Relaxed point defects in Be2N6Mg2Mo2Ca (P-3m1)

Each is one defect in a periodic cell, named by the atoms that it adds and removes. Nearby atoms may have rearranged, and its site needn't be the most stable one. Unless it was free, the lattice is the bulk crystal's, which may come from another functional.

Ca in place of one N atom (Be18Ca10Mg18Mo18N53, charge +4, atomic moments summing to 0.4 μB), loosely relaxed in r2SCAN:
117
Lattice="8.8702 0 0 4.4351 7.6818 0 0 0 16.0172" pbc="T T T"
Be 7.143 0.646 0.602
Be 1.731 0.658 0.604
Be 4.443 0.831 0.638
Be 2.967 3.435 0.649
Be 5.905 3.446 0.648
Be 8.868 5.035 0.623
Be 7.223 6.049 0.634
Be 10.518 6.038 0.634
Be 4.438 5.952 0.661
Ca 8.83 2.653 0.774
N 4.434 4.256 1.136
N 10.328 4.346 1.11
N 7.399 4.369 1.097
N 8.872 6.714 1.108
N 5.874 6.826 1.141
N 11.861 6.816 1.148
N 2.92 1.698 1.157
N 5.959 1.703 1.161
Mg 4.435 2.548 2.583
Mg 2.979 5.111 2.604
Mg 5.892 5.113 2.607
Mg 4.436 7.616 2.631
Mg 7.396 7.639 2.649
Mg 10.347 7.633 2.651
Mg 1.642 2.503 2.799
Mg 7.223 2.491 2.82
Mg 8.872 5.089 2.816
N 8.871 3.326 3.846
N 1.486 0.801 3.909
N 4.439 0.827 3.885
N 7.393 0.797 3.914
N 3.002 3.414 3.911
N 5.872 3.416 3.914
N 4.439 5.949 3.901
N 10.37 5.948 3.903
N 7.378 5.951 3.898
Mo 2.972 1.676 5.205
Mo 5.9 1.671 5.209
Mo 8.876 1.661 5.197
Mo 4.436 4.247 5.198
Mo 7.384 4.242 5.195
Mo 10.363 4.235 5.197
Mo 5.922 6.796 5.197
Mo 8.872 6.801 5.2
Mo 11.827 6.796 5.198
N 1.486 0.824 6.436
N 4.438 0.822 6.437
N 7.396 0.825 6.438
N 2.965 3.389 6.439
N 5.917 3.39 6.437
N 8.873 3.383 6.414
N 7.398 5.946 6.435
N 10.352 5.946 6.431
N 4.441 5.952 6.435
Ca 1.473 2.532 8.047
Ca 4.436 2.529 8.049
Ca 7.396 2.532 8.048
Ca 2.954 5.095 8.045
Ca 5.915 5.095 8.045
Ca 8.87 5.088 8.04
Ca 7.391 7.652 8.05
Ca 10.347 7.651 8.049
Ca 4.435 7.659 8.052
N 2.949 1.677 9.648
N 5.911 1.676 9.649
N 4.431 4.238 9.637
N 7.388 4.239 9.641
N 10.342 4.236 9.641
N 5.907 6.802 9.644
N 8.865 6.798 9.646
N 11.822 6.805 9.645
N 8.867 1.677 9.666
Mo 1.479 0.824 10.891
Mo 4.432 0.829 10.884
Mo 7.39 0.829 10.893
Mo 2.96 3.392 10.874
Mo 5.907 3.391 10.873
Mo 8.865 3.392 10.887
Mo 4.43 5.944 10.872
Mo 7.385 5.952 10.876
Mo 10.349 5.951 10.876
N 2.967 1.678 12.176
N 5.899 1.679 12.177
N 8.869 1.668 12.229
N 4.432 4.242 12.165
N 7.376 4.268 12.152
N 10.356 4.267 12.151
N 5.928 6.793 12.168
N 8.867 6.807 12.171
N 11.803 6.794 12.168
Mg 4.433 7.537 13.33
Mg 1.557 2.61 13.354
Mg 4.437 2.551 13.441
Mg 7.32 2.61 13.357
Mg 2.966 5.096 13.425
Mg 5.902 5.099 13.423
Mg 8.872 5.109 13.401
Mg 7.401 7.665 13.436
Mg 10.338 7.666 13.437
Be 8.879 1.632 14.746
N 8.877 3.398 14.714
N 1.46 0.864 14.944
N 4.445 0.86 14.93
N 2.965 3.412 14.896
N 5.916 3.414 14.895
N 4.438 5.958 14.872
N 7.386 5.983 14.893
N 10.361 5.976 14.898
N 7.43 0.863 14.954
Be 2.969 1.745 15.327
Be 5.905 1.749 15.328
Be 10.385 4.24 15.264
Be 4.432 4.257 15.344
Be 7.346 4.261 15.257
Be 5.846 6.799 15.285
Be 8.871 6.848 15.307
Be 11.892 6.789 15.285

Ca in place of one Mo atom (Be18Ca10Mg18Mo17N54, charge -2), loosely relaxed in r2SCAN:
117
Lattice="8.8702 0 0 4.4351 7.6818 0 0 0 16.0172" pbc="T T T"
Be 4.436 0.865 0.643
Be 7.385 5.972 0.643
Be 10.358 5.972 0.643
Be 1.478 0.857 0.666
Be 7.395 0.856 0.666
Be 2.955 3.414 0.658
Be 5.917 3.414 0.658
Be 8.872 3.414 0.666
Be 4.436 5.98 0.657
N 2.957 1.706 1.106
N 5.905 1.706 1.106
N 8.866 1.704 1.123
N 4.431 4.265 1.114
N 7.384 4.267 1.106
N 10.348 4.267 1.106
N 5.909 6.82 1.106
N 8.866 6.826 1.106
N 11.822 6.82 1.105
Mg 4.434 2.561 2.547
Mg 2.956 5.12 2.546
Mg 5.911 5.12 2.545
Mg 8.87 5.143 2.518
Mg 7.409 7.671 2.519
Mg 10.33 7.671 2.52
Mg 8.869 0.006 2.588
Mg 7.396 2.556 2.588
Mg 10.344 2.559 2.589
N 1.604 0.782 3.805
N 4.437 0.845 3.841
N 7.271 0.785 3.797
N 2.96 3.418 3.842
N 5.92 3.416 3.848
N 8.869 3.563 3.807
N 4.438 5.98 3.849
N 7.398 5.979 3.839
N 10.344 5.983 3.842
Mo 2.982 1.669 5.134
Mo 5.881 1.67 5.135
Ca 8.861 1.702 5.117
Mo 4.436 4.265 5.135
Mo 7.405 4.317 5.137
Mo 10.326 4.307 5.136
Mo 5.962 6.814 5.137
Mo 8.861 6.822 5.132
Mo 11.783 6.822 5.139
N 1.608 0.787 6.425
N 4.438 0.844 6.386
N 7.268 0.788 6.434
N 2.959 3.417 6.385
N 5.924 3.412 6.381
N 8.874 3.563 6.424
N 4.439 5.985 6.379
N 7.405 5.984 6.392
N 10.341 5.985 6.386
Ca 0.003 0.007 7.933
Ca 1.483 2.565 7.934
Ca 7.397 2.563 7.934
Ca 4.437 2.562 7.97
Ca 2.958 5.125 7.969
Ca 5.918 5.124 7.972
Ca 8.875 5.15 8.017
Ca 7.418 7.672 8.016
Ca 10.325 7.67 8.017
N 2.952 1.705 9.624
N 5.907 1.708 9.622
N 8.863 1.703 9.613
N 4.428 4.262 9.617
N 7.385 4.26 9.622
N 10.347 4.263 9.624
N 5.904 6.823 9.622
N 11.827 6.822 9.622
N 8.863 6.824 9.659
Mo 1.472 0.854 10.869
Mo 4.435 0.854 10.884
Mo 7.387 0.852 10.869
Mo 2.95 3.408 10.873
Mo 5.911 3.413 10.872
Mo 8.869 3.41 10.87
Mo 4.433 5.971 10.871
Mo 7.384 5.969 10.884
Mo 10.348 5.975 10.884
N 2.951 1.704 12.168
N 5.912 1.707 12.168
N 8.865 1.704 12.162
N 4.43 4.264 12.164
N 7.388 4.261 12.168
N 10.345 4.263 12.168
N 5.906 6.827 12.167
N 8.865 6.825 12.179
N 11.827 6.827 12.167
Mg 2.954 0.002 13.495
Mg 5.916 0.002 13.494
Mg 8.871 0.003 13.493
Mg 4.435 2.563 13.494
Mg 7.393 2.561 13.494
Mg 10.348 2.561 13.492
Mg 2.959 5.122 13.494
Mg 5.913 5.122 13.493
Mg 8.87 5.12 13.495
N 1.479 0.858 14.885
N 4.438 0.856 14.88
N 7.396 0.858 14.885
N 2.96 3.417 14.881
N 5.916 3.417 14.881
N 8.873 3.415 14.885
N 4.438 5.977 14.881
N 7.394 5.978 14.88
N 10.351 5.978 14.88
Be 2.951 1.707 15.371
Be 5.914 1.707 15.371
Be 8.868 1.706 15.378
Be 4.433 4.266 15.373
Be 7.389 4.262 15.371
Be 10.346 4.263 15.371
Be 5.908 6.828 15.371
Be 8.868 6.827 15.366
Be 11.827 6.828 15.371

Ca in place of one Mo atom (Be18Ca10Mg18Mo17N54, charge -1, atomic moments summing to 0.9 μB), loosely relaxed in r2SCAN:
117
Lattice="8.8702 0 0 4.4351 7.6818 0 0 0 16.0172" pbc="T T T"
Be 4.437 0.866 0.637
Be 7.384 5.972 0.637
Be 10.359 5.972 0.637
Be 1.478 0.857 0.659
Be 7.395 0.856 0.658
Be 2.955 3.415 0.651
Be 5.918 3.415 0.65
Be 8.872 3.414 0.66
Be 4.437 5.98 0.65
N 2.957 1.707 1.11
N 5.906 1.707 1.108
N 8.867 1.705 1.128
N 4.432 4.265 1.117
N 7.384 4.267 1.109
N 10.348 4.267 1.11
N 5.91 6.821 1.109
N 8.866 6.826 1.111
N 11.823 6.821 1.108
Mg 4.435 2.563 2.528
Mg 2.958 5.12 2.527
Mg 5.909 5.119 2.533
Mg 8.87 5.141 2.503
Mg 7.408 7.673 2.502
Mg 10.331 7.673 2.503
Mg 8.868 0.004 2.563
Mg 1.477 2.559 2.568
Mg 7.393 2.557 2.563
N 1.605 0.776 3.808
N 7.268 0.781 3.798
N 4.435 0.854 3.849
N 2.967 3.42 3.847
N 8.866 3.564 3.812
N 7.403 5.984 3.849
N 10.346 5.978 3.846
N 5.924 3.407 3.855
N 4.433 5.991 3.858
Mo 2.978 1.683 5.134
Mo 5.872 1.66 5.132
Ca 8.858 1.691 5.117
Mo 4.441 4.27 5.136
Mo 7.428 4.325 5.135
Mo 10.334 4.3 5.135
Mo 5.982 6.83 5.134
Mo 8.876 6.832 5.133
Mo 11.76 6.817 5.133
N 1.607 0.772 6.427
N 7.261 0.778 6.436
N 4.435 0.853 6.384
N 2.965 3.419 6.385
N 5.928 3.401 6.375
N 8.865 3.566 6.421
N 4.431 5.999 6.372
N 7.41 5.987 6.384
N 10.344 5.979 6.387
Ca 10.347 2.56 7.949
Ca 8.869 0.005 7.962
Ca 4.436 2.565 7.992
Ca 7.395 2.558 7.959
Ca 2.958 5.121 7.991
Ca 5.914 5.121 7.987
Ca 8.872 5.15 8.038
Ca 7.42 7.67 8.039
Ca 10.318 7.666 8.039
N 2.952 1.706 9.624
N 5.907 1.707 9.625
N 8.863 1.702 9.618
N 4.428 4.264 9.618
N 7.383 4.26 9.624
N 10.346 4.262 9.623
N 5.905 6.823 9.624
N 11.824 6.82 9.625
N 8.863 6.823 9.661
Mo 7.385 0.849 10.871
Mo 1.474 0.855 10.87
Mo 4.434 0.852 10.886
Mo 2.95 3.409 10.872
Mo 5.907 3.413 10.873
Mo 8.87 3.41 10.871
Mo 4.433 5.972 10.873
Mo 7.385 5.97 10.885
Mo 10.345 5.973 10.887
N 2.951 1.705 12.165
N 5.912 1.707 12.166
N 8.864 1.703 12.159
N 4.429 4.264 12.162
N 7.387 4.26 12.164
N 10.346 4.263 12.165
N 5.907 6.827 12.165
N 8.865 6.825 12.178
N 11.826 6.825 12.165
Mg 0.001 0.002 13.493
Mg 2.955 0.002 13.495
Mg 5.916 0.002 13.495
Mg 4.436 2.563 13.495
Mg 7.393 2.561 13.493
Mg 10.348 2.561 13.492
Mg 2.958 5.122 13.495
Mg 5.913 5.122 13.493
Mg 8.87 5.12 13.495
N 1.479 0.858 14.887
N 4.438 0.857 14.882
N 7.397 0.858 14.886
N 2.96 3.418 14.883
N 5.916 3.418 14.882
N 8.873 3.415 14.887
N 4.438 5.977 14.882
N 7.395 5.978 14.881
N 10.351 5.978 14.882
Be 2.951 1.708 15.368
Be 5.914 1.708 15.367
Be 8.868 1.706 15.373
Be 4.433 4.266 15.37
Be 7.39 4.263 15.368
Be 10.346 4.262 15.368
Be 5.908 6.829 15.368
Be 8.868 6.827 15.364
Be 11.828 6.828 15.367

Ca in place of one Mo atom (Be18Ca10Mg18Mo17N54, charge -3, atomic moments summing to 0.8 μB), loosely relaxed in r2SCAN:
117
Lattice="8.8702 0 0 4.4351 7.6818 0 0 0 16.0172" pbc="T T T"
Be 4.436 0.865 0.646
Be 7.384 5.971 0.645
Be 10.358 5.971 0.646
Be 1.477 0.857 0.672
Be 7.395 0.856 0.672
Be 2.954 3.414 0.663
Be 5.918 3.413 0.663
Be 8.872 3.413 0.672
Be 4.436 5.981 0.663
N 2.956 1.706 1.098
N 5.904 1.706 1.098
N 8.866 1.704 1.113
N 4.431 4.265 1.109
N 7.383 4.267 1.098
N 10.348 4.266 1.098
N 5.909 6.819 1.098
N 8.865 6.825 1.098
N 11.822 6.819 1.098
Mg 8.869 5.143 2.533
Mg 7.409 7.67 2.533
Mg 10.329 7.671 2.534
Mg 8.869 0.013 2.609
Mg 4.434 2.557 2.559
Mg 7.402 2.553 2.61
Mg 10.338 2.554 2.611
Mg 5.914 5.122 2.559
Mg 11.823 5.122 2.559
N 1.598 0.786 3.786
N 4.437 0.845 3.829
N 7.277 0.788 3.781
N 2.965 3.42 3.837
N 5.912 3.42 3.841
N 8.871 3.554 3.788
N 4.438 5.973 3.841
N 7.401 5.981 3.838
N 10.342 5.983 3.83
Mo 2.981 1.68 5.139
Mo 5.886 1.679 5.138
Ca 8.866 1.702 5.121
Mo 4.435 4.269 5.135
Mo 7.401 4.305 5.137
Mo 10.338 4.304 5.138
Mo 5.949 6.818 5.137
Mo 8.871 6.829 5.132
Mo 11.789 6.817 5.138
N 1.599 0.792 6.446
N 4.439 0.846 6.399
N 2.963 3.42 6.386
N 5.918 3.418 6.38
N 8.875 3.552 6.443
N 4.439 5.98 6.379
N 7.406 5.985 6.388
N 10.342 5.985 6.397
N 7.279 0.789 6.451
Ca 8.875 0.012 7.915
Ca 1.479 2.563 7.918
Ca 7.402 2.562 7.915
Ca 4.44 2.563 7.955
Ca 5.92 5.127 7.954
Ca 11.829 5.127 7.954
Ca 8.873 5.155 7.998
Ca 7.421 7.669 7.998
Ca 10.324 7.669 8.002
N 2.953 1.705 9.625
N 5.907 1.707 9.626
N 8.863 1.702 9.618
N 4.428 4.263 9.619
N 7.384 4.261 9.625
N 10.345 4.264 9.625
N 5.904 6.823 9.625
N 11.825 6.821 9.626
N 8.864 6.823 9.664
Mo 1.473 0.854 10.871
Mo 4.432 0.851 10.887
Mo 7.388 0.851 10.872
Mo 2.949 3.41 10.874
Mo 5.91 3.413 10.874
Mo 8.868 3.408 10.871
Mo 4.433 5.971 10.874
Mo 7.383 5.97 10.886
Mo 10.346 5.973 10.887
N 2.951 1.705 12.171
N 5.911 1.706 12.17
N 8.865 1.703 12.165
N 4.429 4.264 12.167
N 7.387 4.261 12.17
N 10.344 4.262 12.171
N 5.906 6.827 12.17
N 8.864 6.824 12.183
N 11.826 6.826 12.171
Mg 2.955 0.002 13.495
Mg 5.915 0.002 13.494
Mg 8.87 0.002 13.493
Mg 4.435 2.563 13.494
Mg 7.393 2.56 13.493
Mg 10.347 2.56 13.492
Mg 2.958 5.121 13.494
Mg 5.912 5.121 13.493
Mg 8.87 5.12 13.495
N 1.479 0.857 14.881
N 4.438 0.856 14.876
N 7.396 0.857 14.881
N 2.96 3.417 14.877
N 5.915 3.417 14.877
N 8.873 3.415 14.881
N 4.438 5.977 14.877
N 7.394 5.978 14.876
N 10.351 5.978 14.876
Be 2.95 1.707 15.372
Be 5.914 1.707 15.372
Be 8.867 1.705 15.378
Be 4.432 4.266 15.375
Be 7.389 4.261 15.373
Be 10.346 4.261 15.372
Be 5.907 6.828 15.373
Be 8.867 6.826 15.368
Be 11.827 6.828 15.372

Mg in place of one N atom (Be18Ca9Mg19Mo18N53, charge +1, atomic moments summing to 1.7 μB), loosely relaxed in r2SCAN:
117
Lattice="8.8702 0 0 4.4351 7.6818 0 0 0 16.0172" pbc="T T T"
Be 4.472 0.871 0.617
Be 7.364 0.872 0.617
Be 2.997 3.44 0.609
Be 8.841 3.444 0.61
Be 4.44 5.937 0.611
Be 7.4 5.939 0.613
Be 10.351 5.979 0.6
Be 1.484 0.853 0.698
Be 5.919 3.415 0.654
N 5.913 1.706 1.121
N 4.436 4.263 1.12
N 7.39 4.263 1.122
N 10.346 4.326 1.066
N 8.912 6.8 1.073
N 11.781 6.8 1.07
N 2.934 1.694 1.204
N 8.895 1.69 1.211
N 5.911 6.846 1.198
Mg 10.358 2.942 2.408
Mg 7.709 7.498 2.427
Mg 12.985 7.484 2.419
Mg 5.915 0.014 2.537
Mg 2.971 5.115 2.534
Mg 8.862 5.118 2.535
Mg 4.436 2.557 2.554
Mg 7.398 2.558 2.555
Mg 5.918 5.119 2.552
Mg 1.456 0.875 3.333
N 4.451 0.846 3.846
N 7.397 0.848 3.846
N 2.957 3.427 3.843
N 4.433 5.973 3.845
N 10.355 5.976 3.839
N 5.922 3.416 3.861
N 8.885 3.424 3.851
N 7.411 5.973 3.853
Mo 10.359 4.274 5.15
Mo 11.83 6.826 5.149
Mo 3.011 1.738 5.198
Mo 5.92 1.702 5.151
Mo 8.818 1.753 5.209
Mo 4.438 4.273 5.15
Mo 7.402 4.274 5.155
Mo 5.926 6.755 5.197
Mo 8.882 6.831 5.15
N 4.466 0.839 6.418
N 7.373 0.835 6.418
N 1.487 0.855 6.399
N 2.962 3.448 6.418
N 5.922 3.417 6.398
N 8.882 3.453 6.422
N 4.412 5.967 6.415
N 7.432 5.968 6.418
N 10.355 5.977 6.388
Ca 0.007 0.001 8.01
Ca 2.955 0.002 8.013
Ca 1.482 2.556 8.015
Ca 4.438 2.56 8.022
Ca 7.393 2.56 8.025
Ca 5.916 5.12 8.022
Ca 8.881 5.125 8.041
Ca 11.821 5.123 8.034
Ca 10.349 7.671 8.034
N 2.954 1.701 9.639
N 5.91 1.701 9.64
N 8.867 1.701 9.639
N 4.432 4.261 9.639
N 7.387 4.261 9.641
N 10.345 4.258 9.645
N 5.91 6.822 9.639
N 8.864 6.825 9.645
N 11.826 6.824 9.644
Mo 1.477 0.85 10.886
Mo 4.432 0.85 10.889
Mo 7.392 0.85 10.889
Mo 2.956 3.41 10.889
Mo 5.912 3.41 10.89
Mo 8.869 3.41 10.89
Mo 4.435 5.972 10.889
Mo 7.39 5.972 10.889
Mo 10.348 5.971 10.892
N 2.953 1.702 12.18
N 5.912 1.702 12.18
N 8.871 1.702 12.18
N 4.433 4.264 12.179
N 7.391 4.264 12.18
N 10.347 4.26 12.179
N 5.912 6.827 12.179
N 8.865 6.827 12.179
N 11.83 6.826 12.179
Mg 0.005 0.001 13.478
Mg 2.958 0.001 13.479
Mg 1.482 2.56 13.479
Mg 4.437 2.559 13.479
Mg 7.397 2.559 13.479
Mg 2.96 5.123 13.474
Mg 5.917 5.124 13.478
Mg 8.875 5.123 13.475
Mg 10.352 7.681 13.475
N 1.485 0.857 14.924
N 4.432 0.866 14.905
N 7.409 0.866 14.905
N 2.967 3.406 14.903
N 5.92 3.417 14.892
N 8.873 3.405 14.905
N 4.453 5.981 14.902
N 7.387 5.98 14.903
N 10.354 5.98 14.853
Be 5.914 1.723 15.348
Be 4.454 4.257 15.344
Be 7.375 4.258 15.344
Be 10.35 4.273 15.338
Be 8.873 6.826 15.338
Be 11.825 6.826 15.337
Be 2.94 1.695 15.358
Be 8.89 1.694 15.359
Be 5.914 6.847 15.36

Mg in place of one N atom (Be18Ca9Mg19Mo18N53, charge +3), loosely relaxed in r2SCAN:
117
Lattice="8.8702 0 0 4.4351 7.6818 0 0 0 16.0172" pbc="T T T"
Be 2.899 0.025 0.487
Be 7.271 0.817 0.6
Be 4.582 0.959 0.644
Be 2.968 3.438 0.646
Be 8.844 3.541 0.606
Be 4.43 5.96 0.644
Be 10.337 5.985 0.629
Be 5.901 3.426 0.65
Be 7.363 5.788 0.651
Mg 1.033 1.105 0.805
N 3.004 1.656 1.117
N 5.946 1.735 1.131
N 7.387 4.223 1.122
N 4.427 4.273 1.13
N 10.328 4.256 1.137
N 5.989 6.805 1.105
N 11.827 6.847 1.136
N 8.776 6.883 1.096
Mg 5.896 0.02 2.599
Mg 4.441 2.581 2.58
Mg 7.366 2.573 2.579
Mg 5.895 5.104 2.587
Mg 8.846 5.128 2.598
Mg 11.814 5.13 2.559
Mg 2.94 0.012 2.744
Mg 10.375 2.701 2.727
Mg 13.191 7.592 2.733
N 1.429 0.887 3.845
N 4.429 0.878 3.877
N 7.361 0.879 3.884
N 2.971 3.445 3.883
N 5.904 3.424 3.878
N 8.838 3.436 3.88
N 4.419 5.955 3.887
N 7.371 5.975 3.876
N 10.328 5.992 3.863
Mo 2.942 1.729 5.172
Mo 5.888 1.718 5.169
Mo 8.848 1.726 5.172
Mo 4.421 4.277 5.171
Mo 7.377 4.286 5.17
Mo 10.333 4.292 5.174
Mo 5.892 6.842 5.172
Mo 8.853 6.843 5.17
Mo 11.796 6.837 5.177
N 1.461 0.874 6.405
N 4.415 0.87 6.412
N 7.373 0.873 6.412
N 2.942 3.433 6.414
N 5.901 3.429 6.408
N 8.853 3.433 6.412
N 4.418 5.99 6.411
N 7.373 5.994 6.411
N 10.325 5.993 6.412
Ca 2.931 0.014 8.029
Ca 5.888 0.013 8.031
Ca 8.846 0.014 8.03
Ca 4.412 2.573 8.031
Ca 7.367 2.574 8.031
Ca 10.325 2.575 8.03
Ca 5.889 5.132 8.029
Ca 8.844 5.135 8.032
Ca 11.801 5.135 8.032
N 2.926 1.715 9.634
N 5.883 1.713 9.633
N 8.841 1.718 9.634
N 4.403 4.278 9.632
N 7.36 4.277 9.631
N 10.316 4.278 9.634
N 5.885 6.836 9.633
N 8.84 6.838 9.634
N 11.795 6.839 9.635
Mo 1.447 0.863 10.874
Mo 4.407 0.863 10.875
Mo 7.366 0.867 10.875
Mo 2.928 3.428 10.872
Mo 5.881 3.426 10.869
Mo 8.838 3.429 10.873
Mo 4.406 5.985 10.872
Mo 7.366 5.985 10.873
Mo 10.321 5.986 10.877
N 2.936 1.717 12.161
N 5.875 1.712 12.163
N 8.837 1.723 12.174
N 4.405 4.279 12.161
N 7.361 4.29 12.164
N 10.321 4.284 12.167
N 5.89 6.831 12.161
N 8.842 6.839 12.17
N 11.795 6.836 12.167
Mg 2.93 0.016 13.429
Mg 5.891 0.008 13.436
Mg 4.41 2.586 13.434
Mg 7.318 2.602 13.37
Mg 10.353 2.59 13.398
Mg 5.879 5.129 13.434
Mg 8.85 5.136 13.435
Mg 11.808 5.132 13.448
Mg 13.282 7.664 13.398
N 1.437 0.886 14.831
N 4.411 0.866 14.907
N 7.368 0.876 14.888
N 2.944 3.436 14.894
N 5.895 3.43 14.875
N 8.846 3.431 14.888
N 4.416 5.984 14.892
N 7.375 6 14.906
N 10.342 5.984 14.908
Be 8.768 1.768 15.051
Be 2.929 1.786 15.29
Be 5.912 1.763 15.299
Be 7.346 4.234 15.302
Be 4.422 4.273 15.345
Be 10.356 4.272 15.334
Be 5.838 6.807 15.286
Be 8.895 6.808 15.305
Be 11.826 6.812 15.334

Mg in place of one N atom (Be18Ca9Mg19Mo18N53, charge -1), loosely relaxed in r2SCAN:
117
Lattice="8.8702 0 0 4.4351 7.6818 0 0 0 16.0172" pbc="T T T"
Be 4.46 0.876 0.617
Be 7.367 0.878 0.616
Be 2.988 3.426 0.617
Be 8.843 3.428 0.618
Be 4.443 5.942 0.616
Be 7.39 5.944 0.618
Be 10.348 5.975 0.616
Be 1.48 0.855 0.707
Be 5.915 3.416 0.655
N 2.949 1.701 1.145
N 5.91 1.707 1.1
N 8.871 1.7 1.148
N 4.434 4.263 1.101
N 7.386 4.263 1.103
N 10.344 4.3 1.072
N 5.909 6.83 1.148
N 8.896 6.806 1.073
N 11.791 6.806 1.071
Mg 13.023 7.519 2.442
Mg 5.912 0.015 2.548
Mg 10.351 2.876 2.453
Mg 2.969 5.113 2.547
Mg 8.859 5.115 2.548
Mg 7.667 7.526 2.452
Mg 4.428 2.557 2.569
Mg 7.398 2.558 2.572
Mg 5.915 5.128 2.572
Mg 1.462 0.842 3.576
N 4.472 0.852 3.832
N 7.365 0.852 3.834
N 2.974 3.45 3.833
N 8.858 3.453 3.842
N 7.418 5.946 3.843
N 4.419 5.953 3.836
N 10.351 5.977 3.826
N 5.917 3.417 3.854
Mo 10.354 4.284 5.147
Mo 8.887 6.826 5.147
Mo 11.813 6.822 5.143
Mo 5.912 1.692 5.152
Mo 3.052 1.764 5.192
Mo 8.774 1.77 5.198
Mo 4.421 4.274 5.153
Mo 7.407 4.276 5.158
Mo 5.919 6.713 5.199
N 4.48 0.822 6.421
N 7.354 0.819 6.416
N 1.487 0.86 6.367
N 5.918 3.418 6.399
N 2.949 3.472 6.422
N 8.893 3.479 6.419
N 4.384 5.962 6.415
N 7.458 5.964 6.418
N 10.355 5.981 6.396
Ca 0.01 0.007 7.96
Ca 2.954 0.007 7.965
Ca 1.482 2.557 7.966
Ca 4.436 2.562 7.978
Ca 7.4 2.562 7.973
Ca 5.918 5.129 7.972
Ca 8.886 5.131 8.013
Ca 11.818 5.13 8.009
Ca 10.351 7.672 8.008
N 2.951 1.702 9.627
N 5.909 1.705 9.629
N 8.865 1.702 9.626
N 4.433 4.263 9.629
N 7.384 4.262 9.629
N 10.344 4.257 9.639
N 5.908 6.825 9.626
N 8.859 6.828 9.639
N 11.828 6.828 9.638
Mo 1.475 0.851 10.874
Mo 4.43 0.852 10.879
Mo 7.39 0.852 10.878
Mo 2.953 3.41 10.878
Mo 5.91 3.411 10.878
Mo 8.866 3.41 10.878
Mo 4.433 5.973 10.878
Mo 7.386 5.972 10.878
Mo 10.345 5.972 10.884
N 2.951 1.703 12.171
N 5.91 1.703 12.171
N 8.868 1.703 12.171
N 4.431 4.265 12.172
N 7.388 4.265 12.172
N 10.344 4.261 12.174
N 5.91 6.827 12.171
N 8.863 6.827 12.174
N 11.826 6.827 12.173
Mg 0.003 0.002 13.476
Mg 2.955 0.002 13.476
Mg 5.914 0.001 13.474
Mg 1.479 2.558 13.476
Mg 4.433 2.56 13.475
Mg 7.394 2.56 13.476
Mg 2.957 5.122 13.474
Mg 5.914 5.124 13.476
Mg 8.87 5.122 13.474
N 1.481 0.856 14.901
N 4.433 0.862 14.886
N 7.4 0.862 14.886
N 2.961 3.41 14.886
N 5.917 3.417 14.877
N 8.871 3.41 14.887
N 4.445 5.98 14.886
N 7.388 5.98 14.887
N 10.351 5.978 14.858
Be 5.91 1.72 15.347
Be 4.445 4.258 15.347
Be 7.377 4.259 15.348
Be 10.346 4.267 15.343
Be 8.869 6.826 15.342
Be 11.823 6.826 15.342
Be 2.938 1.696 15.361
Be 8.884 1.695 15.361
Be 5.911 6.846 15.362
